Relaxed structures: I4/mmm CsAuCl3(001) on I-4 ZnGa2S4(100)

2 cells of CsAuCl3(001) on 2 of ZnGa2S4(100), with [1-10] along [001]; the film is strained by +1.9% and −0.2% in the plane and +0.0% along its normal. The learned potential PET-MAD placed the film on the substrate, for up to three pairs of terminations. DFT then relaxed up to 6 Å on each side of the interface, with the rest of the substrate held and the rest of the film rigid, and the same atoms of each slab alone.

The strained slab of I4/mmm CsAuCl3(001) alone (20 Au, 60 Cl and 20 Cs atoms), relaxed in r2SCAN+rVV10:
100
Lattice="0 10.3367 0 -10.5575 0 0 0 0 40.32" pbc="T T F"
Cl -6.516 3.91 6.957
Cl -1.237 9.079 6.957
Cs -3.874 1.33 7.196
Cs -9.153 6.498 7.196
Au -6.51 3.913 9.27
Au -1.231 9.081 9.27
Cl -6.5 1.1 9.415
Cl -1.248 1.552 9.415
Cl -9.447 3.896 9.423
Cl -3.58 3.925 9.418
Au -1.235 3.911 9.403
Cl -1.222 6.268 9.415
Cl -6.526 6.721 9.415
Cl -8.859 9.093 9.418
Au -6.514 9.079 9.403
Cl -4.168 9.065 9.423
Cl -6.509 3.907 11.589
Cl -1.23 9.075 11.589
Cs -9.155 1.331 12.057
Cs -3.874 1.33 12.126
Cs -9.153 6.498 12.126
Cs -3.876 6.499 12.057
Cl -1.235 3.914 12.461
Cl -6.513 9.082 12.461
Cl -1.219 1.105 14.765
Cl -6.529 1.555 14.767
Cl -8.868 3.926 14.773
Au -6.515 3.915 14.769
Cl -4.161 3.9 14.773
Au -1.235 3.916 14.769
Cl -6.498 6.273 14.765
Cl -1.25 6.723 14.767
Cl -9.44 9.068 14.773
Au -6.514 9.085 14.769
Cl -3.589 9.095 14.773
Au -1.236 9.083 14.769
Cl -1.237 3.915 17.078
Cl -6.516 9.084 17.078
Cs -9.156 1.333 17.463
Cs -3.876 1.333 17.462
Cs -9.155 6.501 17.462
Cs -3.877 6.502 17.463
Cl -6.513 3.914 17.851
Cl -1.235 9.082 17.851
Cl -6.498 1.105 20.155
Cl -1.25 1.555 20.157
Cl -9.44 3.9 20.163
Au -6.514 3.916 20.159
Cl -3.589 3.926 20.163
Au -1.236 3.915 20.159
Cl -1.219 6.273 20.155
Cl -6.529 6.723 20.157
Cl -8.868 9.095 20.163
Au -6.515 9.083 20.159
Cl -4.161 9.068 20.163
Au -1.235 9.085 20.159
Cl -6.516 3.915 22.467
Cl -1.237 9.084 22.467
Cs -9.155 1.333 22.852
Cs -3.877 1.333 22.853
Cs -9.156 6.502 22.853
Cs -3.876 6.501 22.852
Cl -1.235 3.914 23.241
Cl -6.513 9.082 23.241
Cl -1.219 1.105 25.545
Cl -6.529 1.555 25.547
Au -6.515 3.915 25.549
Au -1.235 3.916 25.549
Cl -6.498 6.273 25.545
Cl -1.25 6.723 25.547
Au -6.514 9.085 25.549
Au -1.236 9.083 25.549
Cl -8.868 3.926 25.553
Cl -4.161 3.9 25.553
Cl -9.44 9.068 25.553
Cl -3.589 9.095 25.553
Cl -1.237 3.915 27.858
Cl -6.516 9.084 27.858
Cs -3.876 1.331 28.193
Cs -9.154 6.499 28.193
Cs -9.158 1.33 28.26
Cs -3.879 6.499 28.26
Cl -6.508 3.908 28.73
Cl -1.229 9.076 28.73
Cl -6.501 1.099 30.902
Cl -1.246 1.553 30.904
Cl -9.447 3.897 30.894
Cl -3.578 3.925 30.901
Au -1.234 3.911 30.915
Cl -1.222 6.268 30.902
Cl -6.525 6.721 30.904
Cl -8.857 9.094 30.901
Au -6.513 9.079 30.915
Cl -4.168 9.065 30.894
Au -6.51 3.913 31.051
Au -1.231 9.081 31.051
Cs -3.874 1.33 33.122
Cs -9.153 6.498 33.122
Cl -6.516 3.91 33.363
Cl -1.237 9.078 33.363
